Relaxed structures: Hf4CoAg

In Hf4CoAg, a fraction x of the Ag atoms was replaced by Mg. Every composition used one cell of 12 atoms with 2 of these sites, and the atoms and the lattice relaxed.

Hf4CoAg (P4/mmm), spin-polarized, relaxed in optPBE-vdW (VASP):
{"group": "P4/mmm", "cell": {"a": 3.198, "c": 11.308}, "sites": [["Ag", "1d", 0.5, 0.5, 0.5], ["Co", "1a", 0, 0, 0], ["Hf", "2g", 0, 0, 0.3221], ["Hf", "2h", 0.5, 0.5, 0.1396]]}

Hf8Co2MgAg (I4/mmm), spin-polarized, relaxed in PBEsol (our DFT code):
{"group": "I4/mmm", "cell": {"a": 4.443, "c": 22.909}, "sites": [["Ag", "2a", 0, 0, 0], ["Co", "4d", 0, 0.5, 0.25], ["Hf", "4e", 0, 0, 0.1824], ["Hf", "4e", 0, 0, 0.3185], ["Hf", "8g", 0, 0.5, 0.0923], ["Mg", "2b", 0, 0, 0.5]]}

Hf8Co2MgAg (I4/mmm), spin-polarized, relaxed in optPBE-vdW (VASP):
{"group": "I4/mmm", "cell": {"a": 4.497, "c": 23.292}, "sites": [["Ag", "2a", 0, 0, 0], ["Co", "4d", 0, 0.5, 0.25], ["Hf", "4e", 0, 0, 0.182], ["Hf", "4e", 0, 0, 0.3187], ["Hf", "8g", 0, 0.5, 0.0926], ["Mg", "2b", 0, 0, 0.5]]}

Hf8Co2MgAg (I4/mmm), spin-polarized, relaxed in r2SCAN+rVV10 (our DFT code):
{"group": "I4/mmm", "cell": {"a": 4.467, "c": 23.204}, "sites": [["Ag", "2a", 0, 0, 0], ["Co", "4d", 0, 0.5, 0.25], ["Hf", "4e", 0, 0, 0.1812], ["Hf", "4e", 0, 0, 0.3197], ["Hf", "8g", 0, 0.5, 0.0912], ["Mg", "2b", 0, 0, 0.5]]}

Hf4CoMg (P4/mmm), spin-polarized, relaxed in r2SCAN (our DFT code):
{"group": "P4/mmm", "cell": {"a": 3.167, "c": 12.013}, "sites": [["Co", "1a", 0, 0, 0], ["Hf", "2g", 0, 0, 0.3088], ["Hf", "2h", 0.5, 0.5, 0.1344], ["Mg", "1d", 0.5, 0.5, 0.5]]}

Hf4CoMg (P4/mmm), spin-polarized, relaxed in PBEsol (our DFT code):
{"group": "P4/mmm", "cell": {"a": 3.136, "c": 11.845}, "sites": [["Co", "1a", 0, 0, 0], ["Hf", "2g", 0, 0, 0.3063], ["Hf", "2h", 0.5, 0.5, 0.1317], ["Mg", "1d", 0.5, 0.5, 0.5]]}

Hf4CoMg (P4/mmm), spin-polarized, relaxed in optPBE-vdW (VASP):
{"group": "P4/mmm", "cell": {"a": 3.173, "c": 11.994}, "sites": [["Co", "1a", 0, 0, 0], ["Hf", "2g", 0, 0, 0.3075], ["Hf", "2h", 0.5, 0.5, 0.133], ["Mg", "1d", 0.5, 0.5, 0.5]]}
